Relaxed crystal structures

Cs2NaAcF6 (Fm-3m), relaxed in r2SCAN:
{"group": "Fm-3m", "cell": {"a": 9.384}, "sites": [["Na", "4a", 0, 0, 0], ["Cs", "8c", 0.25, 0.25, 0.25], ["Ac", "4b", 0.5, 0.5, 0.5], ["F", "24e", 0.2449, 0, 0]]}

NaTl2BiF6 (P21/c), relaxed in r2SCAN:
{"group": "P2_1/n", "cell": {"a": 6.385, "b": 6.297, "c": 8.898, "beta": 90.57}, "sites": [["Bi", "2a", 0, 0, 0], ["Na", "2d", 0, 0, 0.5], ["Tl", "4e", 0.5128, 0.9887, 0.2484], ["F", "4e", 0.0725, 0.01, 0.2491], ["F", "4e", 0.7421, 0.2395, 0.0435], ["F", "4e", 0.2382, 0.2591, 0.955]]}

NaTl2BiF6 (C2/c), relaxed in r2SCAN:
{"group": "C2/c", "cell": {"a": 10.834, "b": 6.097, "c": 11.183, "beta": 107.03}, "sites": [["Na", "4c", 0.25, 0.25, 0], ["Tl", "8f", 0.125, 0.2475, 0.6135], ["Bi", "4e", 0, 0.2512, 0.25], ["F", "8f", 0.0933, 0.3131, 0.0978], ["F", "8f", 0.1238, 0.4785, 0.8383], ["F", "8f", 0.1671, 0.0658, 0.403]]}

Rb2NaBiF6 (C2/m), relaxed in r2SCAN:
{"group": "C2/m", "cell": {"a": 10.972, "b": 6.31, "c": 6.405, "beta": 125.51}, "sites": [["Rb", "4i", 0.2515, 0, 0.7565], ["Na", "2a", 0, 0, 0], ["Bi", "2d", 0, 0.5, 0.5], ["F", "4i", 0.2511, 0, 0.3126], ["F", "8j", 0.033, 0.2506, 0.7814]]}

Cs2NaSbF6 (Fm-3m), relaxed in r2SCAN:
{"group": "Fm-3m", "cell": {"a": 9.076}, "sites": [["Cs", "8c", 0.25, 0.25, 0.25], ["Na", "4a", 0, 0, 0], ["Sb", "4b", 0.5, 0.5, 0.5], ["F", "24e", 0.2566, 0, 0]]}

CsNaHg2F6 (Pmc21), relaxed in r2SCAN:
{"group": "Pmc2_1", "cell": {"a": 8.996, "b": 6.196, "c": 6.181}, "sites": [["Hg", "4c", 0.2338, 0.7324, 0.5], ["Na", "2a", 0, 0.8036, 0.0333], ["Cs", "2b", 0.5, 0.7706, 0.9626], ["F", "2a", 0, 0.8538, 0.4034], ["F", "2b", 0.5, 0.7109, 0.4714], ["F", "4c", 0.1838, 0.4192, 0.3656], ["F", "4c", 0.2574, 0.0255, 0.6871]]}
